Relaxed structures from a DFT study of Zn on Ga's site at the inversion domain boundary of the type IDB* on (10-10) in GaN (P63mc)

They can include metastable forms and reference structures, such as a clean host or a free molecule. Learned potentials proposed many of the starting structures, and made any amorphous part.

A guest at one site (Ga143N144Zn, charge -1), relaxed in r2SCAN:
288
Lattice="9.551 0 0 0 10.3685 0 0 0 33.1744" pbc="T T T"
N 0 3.19 0.867
N 3.183 3.19 0.867
N 6.367 3.19 0.86
Ga 0 5.143 0.882
Ga 3.184 5.143 0.882
Ga 6.367 5.143 0.88
N 0 8.375 0.87
N 3.184 8.375 0.87
N 6.367 8.375 0.868
Ga 0.001 10.329 0.883
Ga 3.183 10.329 0.883
Ga 6.367 10.328 0.882
N 1.592 0.599 1.791
N 4.776 0.598 1.789
N 7.959 0.598 1.789
Ga 1.592 2.553 1.802
Ga 4.778 2.552 1.794
Ga 7.957 2.552 1.794
N 1.592 5.784 1.787
N 4.777 5.784 1.788
N 7.958 5.784 1.788
Ga 1.592 7.736 1.8
Ga 4.776 7.736 1.798
Ga 7.959 7.736 1.798
N 1.592 3.192 3.625
N 4.781 3.191 3.613
N 7.954 3.191 3.613
Ga 1.592 5.144 3.641
Ga 4.774 5.141 3.64
Ga 7.961 5.141 3.64
N 1.592 8.381 3.627
N 4.778 8.379 3.625
N 7.957 8.379 3.625
Ga 1.592 10.337 3.647
Ga 4.773 10.335 3.644
Ga 7.961 10.335 3.644
N 6.367 0.602 4.55
N -0.001 5.79 4.539
N 3.184 5.79 4.539
N 6.367 5.783 4.549
Ga 3.185 7.733 4.545
Ga 6.367 7.733 4.547
Ga 9.55 7.733 4.545
N 3.185 0.6 4.551
N 9.55 0.6 4.551
Ga 3.187 2.556 4.561
Ga 6.367 2.556 4.55
Ga 9.548 2.556 4.561
N 3.238 3.223 6.348
N 9.496 3.223 6.348
N 6.367 3.197 6.388
Ga -0.001 5.131 6.398
Ga 3.185 5.131 6.398
Ga 6.367 5.136 6.405
N 3.193 8.379 6.374
N 6.367 8.389 6.381
N 9.541 8.379 6.374
Ga 0.012 10.335 6.416
Ga 3.172 10.335 6.416
Ga 6.367 10.336 6.405
N 1.592 0.496 7.308
N 4.777 0.587 7.284
N 7.958 0.587 7.284
Zn 1.592 2.595 7.266
Ga 4.763 2.576 7.265
Ga 7.972 2.576 7.265
N 1.592 5.79 7.268
N 4.779 5.781 7.281
N 7.956 5.781 7.281
Ga 1.592 7.773 7.268
Ga 4.776 7.754 7.267
Ga 7.959 7.754 7.267
Ga 1.592 0.682 9.21
Ga 4.771 0.661 9.225
Ga 7.964 0.661 9.225
N 4.776 2.639 9.225
N 7.959 2.639 9.225
Ga 1.592 5.828 9.209
Ga 4.774 5.84 9.222
Ga 7.961 5.84 9.222
N 1.592 7.812 9.221
N 4.776 7.823 9.22
N 7.959 7.823 9.22
N 1.592 2.623 9.292
N 3.186 0.026 10.123
N 6.367 0.029 10.118
N 9.549 0.026 10.123
Ga 0.01 3.258 10.101
Ga 3.174 3.258 10.101
Ga 6.367 3.264 10.093
N 3.185 5.211 10.116
N 6.367 5.212 10.117
N 9.549 5.211 10.116
Ga 0.004 8.456 10.09
Ga 3.18 8.456 10.09
Ga 6.367 8.455 10.092
Ga 0 0.683 11.947
Ga 3.184 0.683 11.947
Ga 6.367 0.681 11.95
Ga 0.001 5.863 11.945
Ga 3.183 5.863 11.945
Ga 6.367 5.865 11.948
N 6.367 7.815 11.95
N 3.193 2.631 11.972
N 6.367 2.631 11.956
N 9.542 2.631 11.972
N 0 7.814 11.95
N 3.184 7.814 11.95
N 1.592 0.038 12.872
N 4.777 0.037 12.874
N 7.958 0.037 12.874
Ga 1.592 3.264 12.859
Ga 4.778 3.268 12.866
Ga 7.957 3.268 12.866
N 1.592 5.221 12.87
N 4.776 5.224 12.872
N 7.959 5.224 12.872
Ga 1.592 8.453 12.856
Ga 4.775 8.453 12.857
Ga 7.96 8.453 12.857
Ga 1.592 0.679 14.7
Ga 4.776 0.679 14.701
Ga 7.959 0.679 14.701
N 1.592 2.632 14.714
N 4.778 2.632 14.717
N 7.957 2.632 14.717
Ga 1.592 5.862 14.698
Ga 4.776 5.863 14.7
Ga 7.959 5.863 14.7
N 1.592 7.816 14.708
N 4.776 7.816 14.708
N 7.959 7.816 14.708
N 0 0.04 15.628
N 3.184 0.04 15.628
N 6.367 0.039 15.63
Ga 0 3.27 15.62
Ga 3.184 3.27 15.62
Ga 6.367 3.271 15.625
N 0 5.224 15.627
N 3.184 5.224 15.627
N 6.367 5.225 15.629
Ga 0 8.455 15.617
Ga 3.184 8.455 15.617
Ga 6.367 8.455 15.618
Ga 0 0.679 17.459
Ga 3.184 0.679 17.459
Ga 6.368 0.679 17.46
N 0 2.632 17.467
N 3.184 2.632 17.467
N 6.368 2.632 17.47
Ga 0 5.863 17.458
Ga 3.184 5.863 17.458
Ga 6.368 5.863 17.459
N 0 7.816 17.464
N 3.184 7.816 17.464
N 6.368 7.817 17.465
N 1.592 0.04 18.384
N 4.775 0.04 18.384
N 7.96 0.04 18.384
Ga 1.592 3.271 18.377
Ga 4.775 3.271 18.378
Ga 7.96 3.271 18.378
N 1.592 5.225 18.384
N 4.775 5.225 18.384
N 7.96 5.225 18.384
Ga 1.592 8.456 18.376
Ga 4.775 8.456 18.376
Ga 7.96 8.456 18.376
Ga 1.592 0.677 20.219
Ga 4.776 0.677 20.22
Ga 7.96 0.677 20.22
N 1.592 2.631 20.221
N 4.775 2.631 20.222
N 7.96 2.631 20.222
Ga 1.592 5.861 20.219
Ga 4.776 5.861 20.219
Ga 7.959 5.861 20.219
N 1.592 7.816 20.22
N 4.776 7.816 20.22
N 7.959 7.816 20.22
N 0 0.04 21.14
N 3.184 0.04 21.14
N 6.368 0.04 21.14
Ga 0 3.274 21.129
Ga 3.184 3.274 21.13
Ga 6.368 3.274 21.129
N 0 5.224 21.14
N 3.184 5.224 21.14
N 6.368 5.224 21.14
Ga 0 8.458 21.129
Ga 3.184 8.458 21.129
Ga 6.368 8.458 21.129
Ga 0 0.675 22.986
Ga 3.184 0.675 22.986
Ga 6.368 0.675 22.986
N 0 2.621 22.972
N 3.184 2.621 22.972
N 6.368 2.621 22.972
Ga 0 5.86 22.986
Ga 3.184 5.86 22.986
Ga 6.368 5.86 22.986
N 0 7.805 22.971
N 3.184 7.805 22.971
N 6.368 7.805 22.971
N 1.592 0.047 23.868
N 4.776 0.047 23.868
N 7.959 0.047 23.868
Ga 1.592 3.25 23.859
Ga 4.776 3.25 23.859
Ga 7.959 3.25 23.859
N 1.592 5.231 23.868
N 4.776 5.231 23.868
N 7.959 5.231 23.868
Ga 1.592 8.434 23.859
Ga 4.776 8.434 23.859
Ga 7.959 8.434 23.859
N 1.592 3.181 25.804
N 4.776 3.181 25.804
N 7.959 3.181 25.804
Ga 1.592 5.162 25.815
Ga 4.776 5.162 25.815
Ga 7.959 5.162 25.815
N 1.592 8.365 25.804
N 4.776 8.365 25.804
N 7.959 8.365 25.804
Ga 1.592 10.346 25.815
Ga 4.776 10.346 25.815
Ga 7.959 10.346 25.815
N 0 0.607 26.7
N 3.184 0.607 26.7
N 6.367 0.607 26.7
Ga 0 2.552 26.688
Ga 3.184 2.552 26.688
Ga 6.367 2.552 26.688
N 0 5.792 26.7
N 3.184 5.792 26.7
N 6.367 5.792 26.7
Ga 0 7.737 26.688
Ga 3.184 7.737 26.688
Ga 6.367 7.737 26.688
N 0 3.189 28.531
N 3.183 3.189 28.531
N 6.367 3.189 28.531
Ga 0 5.139 28.545
Ga 3.184 5.139 28.545
Ga 6.367 5.139 28.545
N 0 8.373 28.532
N 3.184 8.373 28.532
N 6.367 8.373 28.532
Ga 0 10.323 28.546
Ga 3.184 10.323 28.546
Ga 6.367 10.323 28.546
N 1.592 0.597 29.452
N 4.775 0.597 29.451
N 7.959 0.597 29.451
Ga 1.592 2.552 29.454
Ga 4.775 2.552 29.453
Ga 7.96 2.552 29.453
N 1.592 5.782 29.451
N 4.775 5.782 29.451
N 7.959 5.782 29.451
Ga 1.592 7.736 29.455
Ga 4.775 7.736 29.455
Ga 7.959 7.736 29.455
N 1.592 3.189 31.287
N 4.775 3.189 31.285
N 7.96 3.189 31.285
Ga 1.592 5.142 31.298
Ga 4.775 5.142 31.297
Ga 7.959 5.142 31.297
N 1.592 8.373 31.289
N 4.775 8.373 31.288
N 7.96 8.373 31.288
Ga 1.592 10.327 31.299
Ga 4.775 10.326 31.298
Ga 7.96 10.326 31.298
N 0 0.597 32.208
N 3.184 0.597 32.208
N 6.367 0.597 32.206
Ga 0 2.551 32.215
Ga 3.183 2.551 32.215
Ga 6.367 2.551 32.211
N 0 5.782 32.207
N 3.184 5.782 32.207
N 6.367 5.782 32.205
Ga 0 7.735 32.216
Ga 3.184 7.735 32.216
Ga 6.367 7.735 32.214

A guest at one site (Ga143N144Zn, charge -1), relaxed in r2SCAN:
288
Lattice="9.551 0 0 0 10.3685 0 0 0 33.1744" pbc="T T T"
N 0 3.19 0.871
N 3.185 3.19 0.868
N 6.367 3.19 0.868
Ga 0 5.143 0.883
Ga 3.183 5.143 0.881
Ga 6.368 5.143 0.881
N 0 8.375 0.869
N 3.185 8.373 0.867
N 6.366 8.373 0.867
Ga 0 10.331 0.882
Ga 3.186 10.327 0.876
Ga 6.365 10.327 0.876
N 1.601 0.597 1.773
N 4.776 0.597 1.786
N 7.95 0.597 1.773
Ga 1.593 2.546 1.799
Ga 4.776 2.55 1.797
Ga 7.958 2.546 1.799
N 1.593 5.784 1.787
N 4.776 5.782 1.79
N 7.958 5.784 1.787
Ga 1.592 7.738 1.799
Ga 4.776 7.736 1.798
Ga 7.959 7.738 1.799
N 1.598 3.197 3.624
N 4.776 3.191 3.626
N 7.953 3.197 3.624
Ga 1.592 5.144 3.638
Ga 4.776 5.145 3.642
Ga 7.959 5.144 3.638
N 1.593 8.375 3.624
N 4.776 8.375 3.627
N 7.958 8.375 3.624
Ga 1.579 10.336 3.641
Ga 4.776 10.331 3.641
Ga 7.972 10.336 3.641
N 0 0.623 4.475
N 3.184 0.596 4.546
N 6.367 0.596 4.546
Ga 0 2.534 4.541
Ga 3.182 2.544 4.546
Ga 6.369 2.544 4.546
N 0 5.773 4.541
N 3.184 5.785 4.55
N 6.367 5.785 4.55
Ga 3.18 7.737 4.547
Ga 6.371 7.737 4.547
Ga 0 7.734 4.557
N 0 3.202 6.38
N 3.188 3.203 6.379
N 6.364 3.203 6.379
Ga 0 5.144 6.401
Ga 3.184 5.141 6.402
Ga 6.367 5.141 6.402
N 0 8.313 6.379
N 3.184 8.38 6.383
N 6.367 8.38 6.383
Zn 0 10.323 6.398
Ga 3.171 10.331 6.409
Ga 6.38 10.331 6.409
N 1.644 0.606 7.313
N 4.776 0.581 7.279
N 7.907 0.607 7.313
Ga 1.591 2.547 7.264
Ga 7.96 2.547 7.264
Ga 4.776 2.557 7.262
N 1.598 5.761 7.287
N 4.776 5.775 7.283
N 7.953 5.761 7.287
Ga 1.579 7.756 7.261
Ga 4.776 7.757 7.266
Ga 7.972 7.756 7.261
Ga 1.599 0.659 9.216
Ga 4.776 0.653 9.218
Ga 7.952 0.659 9.216
N 4.776 2.638 9.219
N 1.588 2.652 9.23
N 7.963 2.652 9.23
Ga 1.593 5.84 9.222
Ga 4.776 5.844 9.223
Ga 7.958 5.84 9.222
N 1.594 7.82 9.221
N 4.776 7.825 9.22
N 7.957 7.821 9.221
N 0 0.033 10.121
N 3.189 0.029 10.132
N 6.362 0.029 10.132
Ga 0 3.273 10.097
Ga 3.182 3.267 10.091
Ga 6.369 3.267 10.091
N 0 5.22 10.122
N 3.187 5.214 10.121
N 6.364 5.214 10.121
Ga 0 8.459 10.085
Ga 3.182 8.456 10.093
Ga 6.369 8.456 10.093
Ga 0 0.684 11.946
Ga 0 5.871 11.949
Ga 3.186 0.683 11.954
Ga 6.365 0.683 11.954
N 0 2.634 11.958
N 3.185 2.634 11.955
N 6.366 2.634 11.955
Ga 3.184 5.867 11.95
Ga 6.367 5.867 11.95
N 0 7.82 11.95
N 3.184 7.817 11.953
N 6.367 7.817 11.953
N 1.592 0.042 12.874
N 4.776 0.041 12.88
N 7.959 0.042 12.874
Ga 1.592 3.27 12.859
Ga 4.776 3.27 12.86
Ga 7.959 3.27 12.859
N 1.592 5.225 12.872
N 4.776 5.225 12.874
N 7.959 5.225 12.872
Ga 1.591 8.456 12.857
Ga 4.776 8.456 12.86
Ga 7.96 8.456 12.857
Ga 1.592 0.681 14.702
Ga 4.776 0.681 14.706
Ga 7.96 0.681 14.702
N 1.592 2.635 14.711
N 4.776 2.635 14.712
N 7.959 2.635 14.711
Ga 1.592 5.866 14.701
Ga 4.776 5.865 14.703
Ga 7.959 5.866 14.701
N 1.592 7.819 14.709
N 4.776 7.818 14.71
N 7.959 7.819 14.709
N 0 0.042 15.629
N 3.183 0.042 15.63
N 6.368 0.042 15.63
Ga 0 3.273 15.619
Ga 3.184 3.273 15.62
Ga 6.368 3.273 15.62
N 0 5.226 15.628
N 3.184 5.226 15.628
N 6.368 5.226 15.628
Ga 0 8.457 15.619
Ga 3.183 8.457 15.619
Ga 6.368 8.457 15.619
Ga 0 0.68 17.46
Ga 3.183 0.68 17.461
Ga 6.368 0.68 17.461
N 0 2.634 17.465
N 3.184 2.634 17.466
N 6.367 2.634 17.466
Ga 0 5.865 17.459
Ga 3.184 5.865 17.46
Ga 6.368 5.865 17.46
N 0 7.818 17.465
N 3.184 7.818 17.465
N 6.368 7.818 17.465
N 1.592 0.042 18.385
N 4.776 0.042 18.384
N 7.96 0.042 18.385
Ga 1.592 3.273 18.378
Ga 4.776 3.273 18.378
Ga 7.959 3.273 18.378
N 1.592 5.226 18.384
N 4.776 5.226 18.384
N 7.959 5.226 18.384
Ga 1.592 8.457 18.377
Ga 4.776 8.457 18.377
Ga 7.959 8.457 18.377
Ga 1.592 0.677 20.22
Ga 4.776 0.677 20.22
Ga 7.959 0.677 20.22
N 1.592 2.632 20.221
N 4.776 2.632 20.221
N 7.959 2.632 20.221
Ga 1.592 5.862 20.22
Ga 4.776 5.862 20.22
Ga 7.959 5.862 20.22
N 1.592 7.816 20.22
N 4.776 7.816 20.22
N 7.959 7.816 20.22
N 0 0.04 21.14
N 3.184 0.04 21.14
N 6.367 0.04 21.14
Ga 0 3.274 21.13
Ga 3.184 3.274 21.13
Ga 6.367 3.274 21.13
N 0 5.224 21.139
N 3.184 5.224 21.139
N 6.367 5.224 21.139
Ga 0 8.459 21.129
Ga 3.184 8.459 21.129
Ga 6.367 8.459 21.129
Ga 0 0.675 22.986
Ga 3.184 0.675 22.986
Ga 6.367 0.675 22.986
N 0 2.621 22.971
N 3.184 2.621 22.971
N 6.367 2.621 22.971
Ga 0 5.86 22.986
Ga 3.184 5.86 22.986
Ga 6.367 5.86 22.986
N 0 7.805 22.971
N 3.184 7.805 22.971
N 6.367 7.805 22.971
N 1.592 0.046 23.867
N 4.776 0.047 23.867
N 7.959 0.047 23.867
Ga 1.592 3.249 23.859
Ga 4.776 3.249 23.859
Ga 7.959 3.249 23.859
N 1.592 5.231 23.868
N 4.776 5.231 23.868
N 7.959 5.231 23.868
Ga 1.592 8.434 23.859
Ga 4.776 8.434 23.859
Ga 7.959 8.434 23.859
N 1.592 3.18 25.803
N 4.776 3.18 25.803
N 7.959 3.18 25.803
Ga 1.592 5.162 25.816
Ga 4.776 5.162 25.816
Ga 7.959 5.162 25.816
N 1.592 8.364 25.803
N 4.776 8.364 25.803
N 7.959 8.364 25.803
Ga 1.592 10.346 25.815
Ga 4.776 10.346 25.815
Ga 7.959 10.346 25.815
N 0 0.607 26.699
N 3.183 0.607 26.698
N 6.368 0.607 26.698
Ga 0 2.552 26.689
Ga 3.184 2.552 26.689
Ga 6.368 2.552 26.689
N 0 5.791 26.7
N 3.184 5.791 26.7
N 6.367 5.791 26.7
Ga 0 7.736 26.689
Ga 3.184 7.736 26.688
Ga 6.368 7.736 26.688
N 0 3.188 28.531
N 3.183 3.188 28.531
N 6.368 3.188 28.531
Ga 0 5.138 28.546
Ga 3.183 5.138 28.546
Ga 6.368 5.138 28.546
N 0 8.372 28.531
N 3.183 8.372 28.531
N 6.368 8.372 28.531
Ga 0 10.323 28.545
Ga 3.183 10.322 28.544
Ga 6.368 10.322 28.544
N 1.592 0.597 29.449
N 4.776 0.597 29.446
N 7.959 0.597 29.449
Ga 1.592 2.551 29.455
Ga 4.776 2.551 29.454
Ga 7.959 2.551 29.455
N 1.592 5.781 29.451
N 4.776 5.781 29.45
N 7.959 5.781 29.451
Ga 1.592 7.736 29.455
Ga 4.776 7.735 29.454
Ga 7.959 7.736 29.455
N 1.592 3.189 31.288
N 4.776 3.189 31.286
N 7.959 3.189 31.288
Ga 1.592 5.141 31.299
Ga 4.776 5.141 31.297
Ga 7.959 5.141 31.299
N 1.592 8.373 31.287
N 4.776 8.372 31.285
N 7.959 8.373 31.287
Ga 1.592 10.326 31.297
Ga 4.776 10.325 31.293
Ga 7.959 10.326 31.297
N 0 0.597 32.203
N 3.186 0.597 32.2
N 6.365 0.597 32.2
Ga 0 2.55 32.217
Ga 3.184 2.55 32.215
Ga 6.367 2.55 32.215
N 0 5.781 32.207
N 3.184 5.781 32.206
N 6.367 5.781 32.206
Ga 0 7.735 32.216
Ga 3.184 7.734 32.215
Ga 6.367 7.734 32.215

A guest at one site (Ga143N144Zn, charge -1), relaxed in r2SCAN:
288
Lattice="9.551 0 0 0 10.3685 0 0 0 33.1744" pbc="T T T"
N 0 3.196 0.868
N 3.188 3.195 0.856
N 6.362 3.195 0.856
Ga 0 5.147 0.884
Ga 3.181 5.145 0.883
Ga 6.369 5.145 0.883
N 0 8.385 0.871
N 3.185 8.383 0.869
N 6.365 8.383 0.869
Ga 0 10.341 0.887
Ga 3.182 10.338 0.884
Ga 6.369 10.338 0.884
N 1.593 0.605 1.79
N 4.775 0.607 1.791
N 7.957 0.605 1.79
Ga 1.594 2.565 1.811
Ga 4.775 2.565 1.799
Ga 7.956 2.565 1.811
N 1.591 5.795 1.784
N 4.775 5.788 1.792
N 7.959 5.795 1.784
Ga 1.592 7.741 1.796
Ga 4.775 7.741 1.797
Ga 7.958 7.741 1.796
N 1.645 3.222 3.598
N 4.775 3.194 3.634
N 7.905 3.222 3.598
Ga 1.591 5.137 3.636
Ga 4.775 5.143 3.641
Ga 7.959 5.137 3.636
N 1.599 8.373 3.626
N 4.775 8.386 3.629
N 7.952 8.373 3.626
Ga 1.579 10.338 3.644
Ga 4.775 10.342 3.639
Ga 7.972 10.338 3.644
Zn 0 2.549 4.546
Ga 3.169 2.56 4.533
Ga 6.381 2.56 4.533
Ga 0 7.741 4.542
Ga 3.184 7.737 4.541
Ga 6.367 7.737 4.541
N 0 0.532 4.553
N 3.184 0.603 4.551
N 6.367 0.603 4.551
N 0 5.793 4.551
N 3.187 5.794 4.554
N 6.363 5.794 4.554
N 3.183 3.202 6.39
N 6.367 3.202 6.39
Ga 0 5.137 6.397
Ga 3.181 5.145 6.393
Ga 6.369 5.145 6.393
N 0 8.381 6.394
N 3.185 8.393 6.386
N 6.365 8.393 6.386
Ga 0 10.335 6.381
Ga 3.18 10.339 6.393
Ga 6.371 10.339 6.393
N 0 3.231 6.464
N 1.591 0.588 7.287
N 4.775 0.591 7.283
N 7.959 0.588 7.287
Ga 1.579 2.577 7.267
Ga 4.775 2.573 7.263
Ga 7.971 2.577 7.266
N 1.597 5.786 7.281
N 4.775 5.776 7.282
N 7.953 5.786 7.281
Ga 1.592 7.758 7.266
Ga 4.775 7.756 7.264
Ga 7.958 7.758 7.266
Ga 1.593 0.655 9.22
Ga 4.775 0.656 9.22
Ga 7.958 0.655 9.22
N 1.598 2.629 9.236
N 4.775 2.636 9.224
N 7.952 2.629 9.236
Ga 1.592 5.837 9.215
Ga 4.775 5.837 9.218
Ga 7.958 5.837 9.215
N 1.592 7.82 9.225
N 4.775 7.819 9.221
N 7.958 7.82 9.225
N 0 0.024 10.119
N 3.185 0.024 10.12
N 6.365 0.024 10.12
Ga 0 3.26 10.089
Ga 3.184 3.262 10.097
Ga 6.366 3.262 10.097
N 0 5.208 10.114
N 3.184 5.209 10.118
N 6.366 5.209 10.118
Ga 0 8.45 10.093
Ga 3.184 8.449 10.094
Ga 6.367 8.449 10.094
Ga 0 0.679 11.948
Ga 3.184 0.678 11.95
Ga 6.366 0.678 11.95
Ga 0 5.861 11.946
Ga 3.183 5.862 11.948
Ga 6.367 5.862 11.948
N 0 2.629 11.954
N 3.185 2.628 11.957
N 6.365 2.628 11.957
N 0 7.811 11.952
N 3.184 7.812 11.952
N 6.366 7.812 11.952
N 1.591 0.035 12.87
N 4.775 0.035 12.872
N 7.959 0.035 12.87
Ga 1.591 3.264 12.859
Ga 4.775 3.265 12.864
Ga 7.959 3.264 12.859
N 1.591 5.219 12.869
N 4.775 5.22 12.871
N 7.959 5.22 12.869
Ga 1.591 8.449 12.858
Ga 4.775 8.449 12.86
Ga 7.959 8.449 12.858
Ga 1.591 0.676 14.701
Ga 4.775 0.676 14.702
Ga 7.959 0.676 14.701
N 1.591 2.629 14.709
N 4.775 2.629 14.711
N 7.959 2.629 14.709
Ga 1.591 5.86 14.7
Ga 4.775 5.86 14.702
Ga 7.959 5.86 14.7
N 1.591 7.813 14.707
N 4.775 7.813 14.708
N 7.959 7.813 14.707
N -0.001 0.037 15.626
N 3.183 0.037 15.627
N 6.367 0.037 15.627
Ga -0.001 3.268 15.62
Ga 3.183 3.268 15.621
Ga 6.367 3.268 15.621
N -0.001 5.221 15.626
N 3.183 5.221 15.626
N 6.367 5.221 15.626
Ga -0.001 8.452 15.619
Ga 3.183 8.452 15.619
Ga 6.367 8.452 15.619
Ga -0.001 0.676 17.46
Ga 3.183 0.676 17.46
Ga 6.367 0.676 17.46
N -0.001 2.629 17.464
N 3.183 2.629 17.464
N 6.367 2.629 17.464
Ga -0.001 5.86 17.459
Ga 3.183 5.86 17.459
Ga 6.367 5.86 17.459
N -0.001 7.814 17.463
N 3.183 7.814 17.463
N 6.367 7.814 17.463
N 1.591 0.037 18.382
N 4.775 0.038 18.382
N 7.959 0.037 18.382
Ga 1.591 3.269 18.378
Ga 4.775 3.269 18.378
Ga 7.959 3.269 18.378
N 1.591 5.222 18.382
N 4.775 5.222 18.382
N 7.959 5.222 18.382
Ga 1.591 8.453 18.377
Ga 4.775 8.453 18.377
Ga 7.959 8.453 18.377
Ga 1.591 0.674 20.22
Ga 4.775 0.674 20.22
Ga 7.959 0.674 20.22
N 1.591 2.629 20.219
N 4.775 2.629 20.219
N 7.959 2.629 20.219
Ga 1.591 5.858 20.22
Ga 4.775 5.858 20.22
Ga 7.959 5.858 20.22
N 1.591 7.813 20.219
N 4.775 7.813 20.219
N 7.959 7.813 20.219
N -0.001 0.037 21.138
N 3.183 0.037 21.138
N 6.367 0.037 21.138
Ga -0.001 3.271 21.13
Ga 3.183 3.271 21.13
Ga 6.367 3.271 21.13
N -0.001 5.221 21.137
N 3.183 5.221 21.137
N 6.367 5.221 21.137
Ga -0.001 8.456 21.13
Ga 3.183 8.456 21.13
Ga 6.367 8.456 21.13
Ga -0.001 0.673 22.987
Ga 3.183 0.673 22.987
Ga 6.367 0.673 22.987
N -0.001 2.618 22.969
N 3.183 2.618 22.969
N 6.367 2.618 22.969
Ga -0.001 5.857 22.987
Ga 3.183 5.857 22.987
Ga 6.367 5.857 22.987
N -0.001 7.803 22.97
N 3.183 7.803 22.97
N 6.367 7.803 22.97
N 1.591 0.044 23.866
N 4.775 0.044 23.866
N 7.959 0.044 23.866
Ga 1.591 3.247 23.859
Ga 4.775 3.247 23.86
Ga 7.959 3.247 23.859
N 1.591 5.229 23.865
N 4.775 5.229 23.866
N 7.959 5.229 23.865
Ga 1.591 8.431 23.86
Ga 4.775 8.431 23.86
Ga 7.959 8.431 23.86
N 1.591 3.179 25.801
N 4.775 3.179 25.801
N 7.959 3.179 25.801
Ga 1.591 5.161 25.816
Ga 4.775 5.161 25.816
Ga 7.959 5.161 25.816
N 1.591 8.364 25.803
N 4.775 8.364 25.803
N 7.959 8.364 25.803
Ga 1.591 10.345 25.816
Ga 4.775 10.345 25.817
Ga 7.959 10.345 25.816
N -0.001 0.607 26.698
N 3.183 0.607 26.698
N 6.367 0.607 26.698
Ga -0.001 2.552 26.689
Ga 3.183 2.552 26.689
Ga 6.367 2.552 26.689
N -0.001 5.791 26.698
N 3.183 5.791 26.698
N 6.367 5.791 26.698
Ga -0.001 7.736 26.691
Ga 3.183 7.736 26.69
Ga 6.367 7.736 26.69
N -0.001 3.19 28.529
N 3.182 3.19 28.528
N 6.368 3.19 28.528
Ga -0.001 5.14 28.547
Ga 3.183 5.14 28.547
Ga 6.367 5.14 28.547
N -0.001 8.374 28.531
N 3.183 8.374 28.53
N 6.367 8.374 28.53
Ga -0.001 10.325 28.547
Ga 3.183 10.324 28.547
Ga 6.367 10.324 28.547
N 1.591 0.6 29.45
N 4.775 0.599 29.448
N 7.959 0.6 29.45
N 1.591 5.784 29.45
N 4.775 5.784 29.449
N 7.958 5.784 29.45
Ga 1.591 2.555 29.456
Ga 4.775 2.554 29.452
Ga 7.959 2.555 29.456
Ga 1.591 7.739 29.457
Ga 4.775 7.738 29.456
Ga 7.959 7.739 29.457
N 1.591 3.193 31.284
N 4.775 3.193 31.278
N 7.959 3.193 31.284
Ga 1.591 5.146 31.3
Ga 4.775 5.145 31.299
Ga 7.959 5.146 31.3
N 1.591 8.378 31.288
N 4.775 8.377 31.286
N 7.959 8.378 31.288
Ga 1.591 10.331 31.301
Ga 4.775 10.33 31.299
Ga 7.959 10.331 31.301
N -0.001 0.603 32.206
N 3.184 0.602 32.205
N 6.366 0.602 32.205
Ga 0 2.557 32.22
Ga 3.185 2.556 32.212
Ga 6.365 2.556 32.212
N -0.001 5.787 32.205
N 3.184 5.787 32.206
N 6.366 5.787 32.206
Ga 0 7.741 32.219
Ga 3.184 7.74 32.217
Ga 6.366 7.74 32.217
